Relaxed structures from a DFT study of anatase TiO2 with 1 Y for Ti and 1 Cl for O in 16 formula units; lowest arrangement found, stress-free

They can include metastable forms, forms that only their symmetry keeps from distorting, and reference structures, such as a clean host or a free molecule. Many lattices were held, and may come from another functional. Learned potentials proposed many of the starting structures, and made any amorphous part.

A crystal, started in the anatase structure (1 Cl, 31 O, 15 Ti and 1 Y atoms), loosely relaxed in PBEsol with the lattice free:
48
Lattice="7.5942 0.0058 -0.05 0.0057 7.663 0.0495 -0.0625 0.0614 9.8142" pbc="T T T"
Ti 7.532 3.864 0.002
Ti 7.56 7.608 0.013
Ti 3.805 3.823 0.059
O 3.771 1.89 0.326
O 0.002 1.917 0.354
O 7.571 5.752 0.445
O 3.775 5.71 0.47
O 0.068 3.842 2.005
O 3.751 3.8 2.046
O 3.907 7.588 1.958
O 7.519 7.625 2.008
Ti 3.902 1.844 2.238
Ti 7.559 1.937 2.209
O 1.911 1.649 2.544
Ti 3.823 5.742 2.48
Ti 0.001 5.752 2.499
O 5.732 1.945 2.56
O 1.893 5.807 2.939
O 5.69 5.664 2.957
O 3.767 1.553 4.147
O 0.173 2.129 4.216
Ti 1.925 1.609 4.376
O 0.016 5.747 4.517
O 3.803 6.048 4.478
Y 5.743 2.006 4.869
Ti 5.627 5.855 4.995
Ti 1.818 5.979 4.961
Cl 2.537 3.695 5.162
O 1.743 0.092 5.415
O 5.626 4.053 5.505
O 5.898 7.614 5.55
O 1.787 5.671 6.838
O 5.581 1.978 7.122
O 5.513 5.824 7.109
O 1.735 2.005 7.245
Ti 5.61 0.168 7.411
Ti 5.576 4.032 7.437
Ti 1.788 0.247 7.479
Ti 1.794 3.905 7.602
O 7.489 3.956 7.843
O 3.685 7.687 7.844
O 3.706 3.906 7.919
O 7.521 7.653 7.875
O 5.613 3.934 9.489
O 1.81 3.961 9.469
O 1.822 7.688 9.477
O 5.617 7.702 9.451
Ti 3.724 7.636 9.82

A crystal, started in the anatase structure (1 Cl, 31 O, 15 Ti and 1 Y atoms), loosely relaxed in PBEsol with the lattice free:
48
Lattice="7.7326 -0.0002 0.0014 -0.0001 7.5106 -0.0116 0.0018 -0.0144 9.7564" pbc="T T T"
Ti 7.716 3.706 0.024
Y 3.85 3.692 0.074
O 7.717 5.622 0.429
O 7.714 1.833 0.469
O 3.851 1.594 0.592
O 3.85 5.787 0.654
O 7.713 3.722 1.99
O 7.714 7.484 1.995
O 3.848 3.712 2.23
Ti 7.712 1.827 2.51
Ti 7.715 5.618 2.456
O 3.845 7.449 2.525
Ti 3.847 1.686 2.566
Ti 3.847 5.524 2.614
O 1.892 1.846 2.903
O 5.803 1.844 2.905
O 1.886 5.578 2.905
O 5.809 5.581 2.907
O 7.714 5.724 4.41
O 7.716 1.793 4.469
O 3.849 1.947 4.529
O 3.85 5.548 4.565
Ti 1.917 1.858 4.82
Ti 5.745 1.861 4.825
Ti 1.864 5.657 4.83
Ti 5.811 5.658 4.83
O 1.767 3.744 5.243
O 5.931 3.744 5.244
O 1.964 -0.004 5.295
O 5.733 -0.003 5.298
O 1.55 5.656 6.836
O 6.153 5.656 6.835
O 2.084 1.873 6.867
O 5.616 1.874 6.871
Ti 1.668 3.668 7.18
Ti 6.038 3.67 7.18
Cl 3.852 4.453 7.314
Ti 1.863 7.464 7.303
Ti 5.847 7.464 7.304
O 7.718 3.297 7.643
O 7.718 0.208 7.736
O 3.85 7.366 7.701
O 1.772 3.771 9.146
O 5.932 3.774 9.146
O 1.894 7.425 9.252
O 5.809 7.423 9.252
Ti 3.851 7.405 9.602
Ti 7.718 7.475 9.721

A crystal, started in the anatase structure (Ti15YO31Cl), relaxed in PBEsol with the lattice free:
{"group": "Pm", "cell": {"a": 7.604, "b": 7.657, "c": 9.733, "beta": 90.6}, "sites": [["Cl", "1b", 0.1316, 0.5, 0.7531], ["O", "1a", 0.2511, 0, 0.2716], ["O", "1a", 0.2617, 0, 0.7298], ["O", "1a", 0.5068, 0, 0.0386], ["O", "1a", 0.5186, 0, 0.4385], ["O", "1a", 0.7197, 0, 0.702], ["O", "1a", 0.7492, 0, 0.2763], ["O", "1a", 0.983, 0, 0.4449], ["O", "1a", 0.991, 0, 0.0436], ["O", "1b", 0.0016, 0.5, 0.0445], ["O", "1b", 0.0018, 0.5, 0.4537], ["O", "1b", 0.2521, 0.5, 0.2982], ["O", "1b", 0.4978, 0.5, 0.0474], ["O", "1b", 0.5082, 0.5, 0.4553], ["O", "1b", 0.7525, 0.5, 0.2934], ["O", "1b", 0.7585, 0.5, 0.7086], ["O", "2c", 0.2505, 0.2471, 0.9663], ["O", "2c", 0.2698, 0.2762, 0.5709], ["O", "2c", 0.5006, 0.2634, 0.8004], ["O", "2c", 0.5023, 0.2528, 0.2069], ["O", "2c", 0.7489, 0.2599, 0.9611], ["O", "2c", 0.7579, 0.2507, 0.5476], ["O", "2c", 0.9882, 0.2053, 0.802], ["O", "2c", 0.9987, 0.2522, 0.206], ["Ti", "1a", 0.4894, 0, 0.2408], ["Ti", "1a", 0.7491, 0, 0.4982], ["Ti", "1a", 0.9837, 0, 0.2448], ["Ti", "1b", 0.2511, 0.5, 0.4942], ["Ti", "1b", 0.5066, 0.5, 0.2528], ["Ti", "1b", 0.7541, 0.5, 0.5056], ["Ti", "1b", 0.9976, 0.5, 0.2476], ["Ti", "2c", 0.2653, 0.2306, 0.7707], ["Ti", "2c", 0.5063, 0.2533, 0.0088], ["Ti", "2c", 0.7568, 0.2446, 0.7505], ["Ti", "2c", 0.995, 0.2476, 0.0053], ["Y", "1a", 0.2527, 0, 0.5004]]}

A crystal, started in the anatase structure (Ti15YO31Cl), relaxed in r2SCAN+rVV10 with the lattice free:
{"group": "Pm", "cell": {"a": 7.605, "b": 7.67, "c": 9.727, "beta": 90.56}, "sites": [["Cl", "1b", 0.1329, 0.5, 0.7568], ["O", "1a", 0.2508, 0, 0.2703], ["O", "1a", 0.2676, 0, 0.73], ["O", "1a", 0.5086, 0, 0.038], ["O", "1a", 0.5182, 0, 0.4384], ["O", "1a", 0.7168, 0, 0.7026], ["O", "1a", 0.7489, 0, 0.2762], ["O", "1a", 0.9821, 0, 0.4453], ["O", "1a", 0.9887, 0, 0.0438], ["O", "1b", 0.0015, 0.5, 0.4541], ["O", "1b", 0.0024, 0.5, 0.0449], ["O", "1b", 0.2521, 0.5, 0.2978], ["O", "1b", 0.4962, 0.5, 0.0472], ["O", "1b", 0.5082, 0.5, 0.4555], ["O", "1b", 0.7524, 0.5, 0.2926], ["O", "1b", 0.7594, 0.5, 0.7085], ["O", "2c", 0.2503, 0.2439, 0.9668], ["O", "2c", 0.2683, 0.2768, 0.5707], ["O", "2c", 0.5001, 0.2662, 0.8005], ["O", "2c", 0.5027, 0.2528, 0.2069], ["O", "2c", 0.7494, 0.261, 0.9611], ["O", "2c", 0.7575, 0.2505, 0.5475], ["O", "2c", 0.9883, 0.2028, 0.8012], ["O", "2c", 0.9986, 0.252, 0.2062], ["Ti", "1a", 0.4901, 0, 0.2401], ["Ti", "1a", 0.748, 0, 0.498], ["Ti", "1a", 0.984, 0, 0.2448], ["Ti", "1b", 0.2511, 0.5, 0.4938], ["Ti", "1b", 0.5066, 0.5, 0.2527], ["Ti", "1b", 0.7544, 0.5, 0.5061], ["Ti", "1b", 0.9971, 0.5, 0.2472], ["Ti", "2c", 0.2653, 0.2301, 0.7707], ["Ti", "2c", 0.507, 0.2537, 0.0086], ["Ti", "2c", 0.7569, 0.2441, 0.7503], ["Ti", "2c", 0.9956, 0.247, 0.0055], ["Y", "1a", 0.252, 0, 0.5001]]}

A crystal, started in the anatase structure (1 Cl, 31 O, 15 Ti and 1 Y atoms), relaxed in LDA with the lattice free:
48
Lattice="7.5945 0.0025 -0.0129 0.0026 7.5323 -0.0359 -0.0164 -0.0445 9.6519" pbc="T T T"
O 0.006 5.648 0.291
O 3.827 5.648 0.286
O 0.099 1.891 0.371
O 3.738 1.891 0.362
O 4.163 0.075 1.904
O 7.264 0.077 1.898
O 0.125 3.757 1.91
O 3.712 3.755 1.9
Ti 3.958 5.542 2.182
Ti 7.467 5.549 2.175
Ti 3.862 1.834 2.391
Ti 7.574 1.838 2.39
Cl 1.919 6.558 2.37
O 5.713 5.552 2.567
O 1.928 1.81 2.796
O 5.717 2.111 2.854
O 0.215 5.481 4.109
O 3.621 5.468 4.11
O 0.037 1.797 4.352
O 3.824 1.806 4.362
Ti 1.911 1.83 4.764
Ti 5.707 1.866 4.836
Ti 1.913 5.614 4.847
Y 5.712 5.604 4.782
O 1.921 3.685 5.231
O 1.933 7.493 5.233
O 5.801 0.098 5.348
O 5.833 3.604 5.393
O 1.877 5.601 6.748
O 1.896 1.833 6.804
O 5.607 1.855 6.946
O 5.66 5.613 6.995
Ti 1.898 3.687 7.196
Ti 1.896 -0.019 7.259
Ti 5.692 0.051 7.28
Ti 5.697 3.78 7.298
O 0.016 3.697 7.638
O 3.774 3.722 7.624
O 3.776 7.49 7.618
O 0.009 -0.015 7.66
O 5.695 0.033 9.221
O 1.9 3.743 9.173
O 1.899 7.484 9.189
O 5.698 3.672 9.256
Ti 3.773 3.682 9.545
Ti 3.813 -0.006 9.593
Ti 7.577 -0.001 9.59
Ti 0.025 3.679 9.557
